Relaxed crystal structures

Ho2CuSi4O12 (P-1), relaxed in r2SCAN:
{"group": "P-1", "cell": {"a": 4.744, "b": 7.04, "c": 7.842, "alpha": 64.84, "beta": 85.54, "gamma": 76.51}, "sites": [["Ho", "2i", 0.0267, 0.7747, 0.4464], ["Cu", "1a", 0, 0, 0], ["Si", "2i", 0.4254, 0.3912, 0.7961], ["Si", "2i", 0.4459, 0.1821, 0.2125], ["O", "2i", 0.2123, 0.4271, 0.6294], ["O", "2i", 0.2258, 0.0715, 0.3723], ["O", "2i", 0.262, 0.9836, 0.7981], ["O", "2i", 0.2696, 0.7723, 0.1947], ["O", "2i", 0.283, 0.3093, 0.0045], ["O", "2i", 0.4646, 0.64, 0.7289]]}

Ag2HgSiO4 (Pmn21), relaxed in r2SCAN:
{"group": "Pmn2_1", "cell": {"a": 6.47, "b": 6.419, "c": 5.506}, "sites": [["Ag", "4b", 0.2316, 0.3806, 0.985], ["Hg", "2a", 0.5, 0.8816, 1.0274], ["Si", "2a", 0, 0.8401, 0.0152], ["O", "4b", 0.2056, 0.723, 0.9045], ["O", "2a", 0, 0.0854, 0.933], ["O", "2a", 0.5, 0.1777, 0.8113]]}
